SiIBr2 (C2/m)

This crystal was derived from GeIBr2 (C2/m; itself a constructed crystal) by replacing Ge by Si.

Method
VASP relaxed the cell in HSE06+D3, with PBE PAW potentials (Si, Br, I_GW), a 500 eV cutoff, Gaussian smearing of 0.02 eV, 25% exact exchange screened at 0.2 1/Å, and energies, forces and stresses corrected to twice the k-points along each axis by r2SCAN's change. A copy was also relaxed with r2SCAN+D3(BJ) (VASP).

Computing times, on virtual CPUs of a shared Intel Xeon server
Method | k-points | One run
HSE06+D3 (VASP) | 3×3×2 | not given
r2SCAN+D3(BJ) (VASP) | 4×4×3 | not given
GLLB-SC (GPAW) | 4×4×3 | 75 s on 2 CPUs
TASK (GPAW) | 4×4×3 | 3.6 min on 2 CPUs
CAM-B3LYP (VASP) | 2×2×2 | not given
One run is the wall time to compute the 8-atom cell from scratch, at fixed geometry with those k-points, plus any analysis of its bands, orbitals and charges, which differs between methods. Semilocal runs correct the energies, forces and stresses of HSE06+D3 (VASP) for a coarse k-mesh, and a single run's time leaves them out.

Spin-orbit coupling is left out of the properties listed below, though the crystal holds I. The formation energy's elemental references include the Br2 molecule and the I2 molecule. HSE06+D3 (VASP): In tests on layered crystals, this functional mostly had a layer's own lattice within 1%, but put the layers 2 to 3% too far apart. The HSE06+D3 k-mesh is coarse, which can put its gap about 0.05 eV off.

Structure
{"space_group": "C2/m (No. 12)", "abc_angstrom": [7.219, 11.928, 8.069], "angles": [90, 109.82, 90], "sites": [["Si", "4i", 0.0485, 0, 0.1541], ["Br", "8j", 0.2273, 0.1511, 0.2546], ["I", "4i", 0.7576, 0, 0.2395]]}

Properties
Band gap (eV): HSE06+D3 gives 4.46, r2SCAN+D3(BJ) gives 3.68
Formation energy (eV/atom): r2SCAN+D3(BJ) gives −0.917
Volume per atom (Å³): HSE06+D3 gives 40.85, r2SCAN+D3(BJ) gives 37.05
Harmonic-mean electron mass (m_e): HSE06+D3 gives 0.889, r2SCAN+D3(BJ) gives 1.087

In HSE06+D3 the gap is indirect; the conduction edge is mainly Si s, Br p and I p. CAM-B3LYP typically makes a semiconductor's gap 2.5 eV too wide. The hybrid CAM-B3LYP in the program VASP disagrees on the band gap, giving 7.26 eV. GLLB-SC in the program GPAW disagrees on the band gap, giving 5.59 eV.

Stability
At 0 K, the machine-learned potential MACE-MPA-0+D3(BJ) finds almost no stiffness against one strain.